Relaxed surfaces of Pt15Ni16AuSi24BGe7 (P1)

Miller indices refer to the conventional cell with roughly a = 5.4 Å, b = 13.7 Å, c = 13.7 Å, alpha = 118.5°, beta = 90.0°, gamma = 90.0°. A slab's termination, or an adsorbate's site, needn't be the most stable one. Unless it was free, the lattice is the bulk crystal's, which may come from another functional.

A (010) slab (1 Au, 1 B, 7 Ge, 16 Ni, 15 Pt and 24 Si atoms), relaxed in r2SCAN with the first 24 atoms held:
64
Lattice="5.3765 0 0 -0.0149 13.6723 0 0 0 25.3708" pbc="T T F"
Pt 5.244 1.91 11.133
Ni 5.285 4.831 11.078
Ni 2.658 8.12 11.068
Pt 5.361 11.553 11.133
Pt 2.607 1.226 11.208
Ni 2.593 5.425 11.423
Pt 5.329 8.657 11.44
Ni 2.634 12.079 11.572
Si 4.32 13.519 12.227
Ge 3.593 3.453 12.275
Si 4.337 6.614 12.255
Si 3.508 10.05 12.269
Si 0.96 5.104 13.186
Si 1.768 8.375 13.254
Si 1.056 11.796 13.302
Si 1.797 1.538 13.41
Pt 0.022 3.012 14.032
Ni 2.696 6.387 13.964
Pt 5.347 9.768 14.103
Ni 2.685 13.134 14.158
Ni 5.326 6.928 14.338
Pt 5.361 0.096 14.373
Ni 2.646 10.352 14.439
Ni 2.661 3.535 14.474
Ge 1.87 11.441 6.955
Ge 1.807 4.869 7.193
Si 1.047 8.238 7.531
Si 0.996 1.56 7.561
Au 0.072 13.04 7.892
Ni 2.697 2.922 8.333
Pt 5.365 6.258 8.306
Pt 0.056 10.234 8.347
Ni 2.665 9.573 8.38
Pt 2.794 0.316 8.512
Pt 5.31 3.427 8.498
Ni 2.609 6.958 8.646
Ge 3.561 11.69 9.141
B 4.201 1.701 9.151
Si 3.542 4.947 9.211
Si 4.333 8.284 9.222
Si 0.966 13.534 10.243
Ge 1.674 3.476 10.332
Si 1.708 10.123 10.317
Si 1.022 6.705 10.372
Si 4.254 5.029 15.091
Si 3.628 8.282 15.104
Si 3.62 1.532 15.172
Si 4.273 11.739 15.162
Ge 1.768 6.736 16.24
Si 1 3.346 16.283
Si 1.014 10.211 16.295
Si 1.756 13.612 16.366
Ni 2.718 4.644 16.882
Ni 2.714 11.573 16.892
Pt 5.263 8.205 16.976
Pt 5.303 1.349 17.107
Ni 2.664 1.975 17.138
Ni 2.663 8.876 17.056
Pt 5.292 5.343 17.182
Pt 5.321 12.2 17.239
Si 4.284 10.173 17.949
Si 4.283 3.357 17.958
Si 3.518 13.615 18.101
Ge 3.51 6.822 18.29

A (011) slab (2 Au, 2 B, 14 Ge, 32 Ni, 30 Pt and 48 Si atoms), relaxed in r2SCAN with the first 64 atoms held:
128
Lattice="5.3765 0 0 -0.0088 23.5076 0 0 0 30.2012" pbc="T T F"
Au 0.047 12.897 12.54
B 4.121 15.389 12.541
Ge 1.711 17.318 12.544
Ni 2.599 19.593 12.547
Pt 5.362 1.187 12.633
Ni 2.661 1.861 12.623
Si 4.311 3.446 12.598
Si 1.807 5.469 12.616
Pt 5.365 7.076 12.608
Ni 2.66 7.717 12.611
Si 4.284 9.309 12.606
Ge 1.798 11.07 12.595
Pt 2.757 13.806 12.573
Ni 5.291 18.906 12.554
Si 1.774 23.064 12.615
Si 4.343 21.04 12.655
Pt 5.25 16.423 14.094
Si 0.966 20.217 14.227
Ni 2.702 21.717 14.241
Si 3.608 0.445 14.29
Si 1.064 2.542 14.308
Ni 2.712 4.099 14.254
Pt 5.344 4.753 14.348
Ge 3.599 18.332 14.288
Ni 5.332 22.374 14.286
Si 3.561 6.422 14.352
Si 1.061 8.328 14.393
Pt 5.362 10.538 14.409
Si 0.946 14.252 14.381
Ni 2.703 9.879 14.46
Ge 3.527 12.262 14.457
Pt 2.613 15.873 14.508
Ni 2.659 1.914 15.914
Si 4.294 21.101 15.948
Pt 5.363 1.236 16.014
Pt 0.028 18.851 16.023
Ge 1.736 22.968 15.994
Si 4.281 3.48 16.107
Ge 1.803 5.414 16.096
Ni 2.645 7.751 16.123
Si 1.777 11.289 16.146
Si 4.341 15.208 16.088
Ni 2.667 19.526 16.136
Pt 5.327 7.09 16.171
Si 4.276 9.311 16.163
Pt 0.006 12.959 16.152
Si 1.804 17.266 16.242
Ni 2.655 13.635 16.261
Ge 3.531 0.508 17.698
Si 1.078 2.566 17.736
Ni 2.704 4.114 17.825
Ni 2.679 9.974 17.85
Pt 5.367 16.518 17.806
Si 3.571 18.172 17.83
Si 1.063 20.096 17.822
Ni 2.734 21.597 17.793
Pt 5.343 22.277 17.763
Si 3.583 6.48 17.894
Si 1.025 8.383 17.903
Pt 5.35 10.626 17.895
Si 3.529 12.247 17.897
Si 1.076 14.276 17.892
Ni 2.706 15.863 17.945
Pt 5.243 4.696 18.001
Ge 3.589 6.46 7.232
Ge 3.48 0.381 7.298
Si 0.998 2.516 7.453
Pt 2.739 4.081 7.622
Pt 0.046 4.698 7.555
Pt 0.035 22.29 7.646
Si 1.047 20.177 7.718
Ni 2.688 21.67 7.841
Si 1.748 5.565 9.123
Pt 5.289 7.095 9.132
Ge 1.812 17.03 9.129
Pt 5.346 1.216 9.167
Si 4.331 3.405 9.196
Si 4.296 9.235 9.238
Si 4.292 20.968 9.201
Si 1.763 23.126 9.182
Ni 2.653 1.825 9.272
Ni 2.648 7.676 9.321
Ni 2.592 19.514 9.337
Pt 5.366 18.784 9.358
Ge 3.372 12.257 10.536
Si 1.04 8.394 10.797
Si 1.051 14.34 10.825
Si 3.563 18.105 10.846
Si 3.538 0.491 10.906
Si 1.09 2.506 10.891
Ni 2.707 4.117 10.929
Pt 0.013 4.729 10.911
Si 3.588 6.373 10.876
Ni 2.751 9.835 10.853
Pt 5.334 10.568 10.896
Ni 2.669 21.757 10.916
Pt 5.336 22.365 10.928
Ni 2.718 15.912 11.039
Pt 5.311 16.442 11.026
Si 1.03 20.151 10.975
B 4.202 3.317 19.088
Ni 5.335 7.051 19.335
Pt 2.702 1.993 19.411
Ni 2.652 19.468 19.391
Ni 2.576 7.752 19.461
Si 1.75 11.339 19.534
Si 4.263 15.19 19.538
Si 4.289 21.075 19.482
Au -0.001 1.384 19.614
Si 4.334 9.132 19.612
Pt 5.353 12.991 19.563
Ni 2.653 13.556 19.612
Pt 5.299 18.894 19.591
Ge 1.74 5.435 19.691
Si 1.756 17.317 19.669
Ge 1.851 23.013 19.758
Si 0.927 8.399 20.908
Ni 2.638 9.872 20.932
Ni 0.078 10.546 21.019
Si 3.637 11.918 21.226
Ni 2.743 15.869 21.165
Pt 5.327 16.554 21.189
Si 3.51 18.185 21.174
Si 1.038 14.412 21.262
Ni 2.665 13.513 22.415
Pt 5.308 12.862 22.599
Si 4.279 15.001 22.729
Ge 1.742 11.219 22.775
